Relaxed surfaces of Sc3Zr6B16Hg4 (C2/m)

Miller indices refer to the conventional cell with roughly a = 5.5 Å, b = 3.2 Å, c = 41.6 Å, beta = 93.4°. A slab's termination, or an adsorbate's site, needn't be the most stable one. Unless it was free, the lattice is the bulk crystal's, which may come from another functional.

A (001) slab (16 B, 4 Hg, 3 Sc and 6 Zr atoms), relaxed in r2SCAN:
29
Lattice="3.1742 0 0 1.5871 2.7486 0 0 0 53.7333" pbc="T T F"
Hg 1.587 0.379 7.386
Hg 1.587 0.379 10.325
Sc 3.174 1.297 12.785
B 1.587 2.214 14.445
B 1.587 0.382 14.453
Zr 3.174 1.298 16.245
B 1.587 0.382 18.017
B 1.587 2.214 18.016
Zr 3.174 1.298 19.79
B 1.587 0.381 21.56
B 1.587 2.214 21.56
Zr 3.174 1.297 23.328
B 1.587 0.381 25.113
B 1.587 2.213 25.113
Sc 3.174 1.297 26.867
B 1.587 0.381 28.62
B 1.587 2.213 28.621
Zr 3.174 1.297 30.405
B 1.587 0.38 32.173
B 1.587 2.213 32.173
Zr 3.174 1.296 33.943
B 1.587 0.38 35.717
B 1.587 2.213 35.717
Zr 3.174 1.296 37.489
B 1.587 0.38 39.288
B 1.587 2.212 39.28
Sc 3.174 1.297 40.949
Hg 1.587 2.215 43.408
Hg 1.587 2.215 46.348
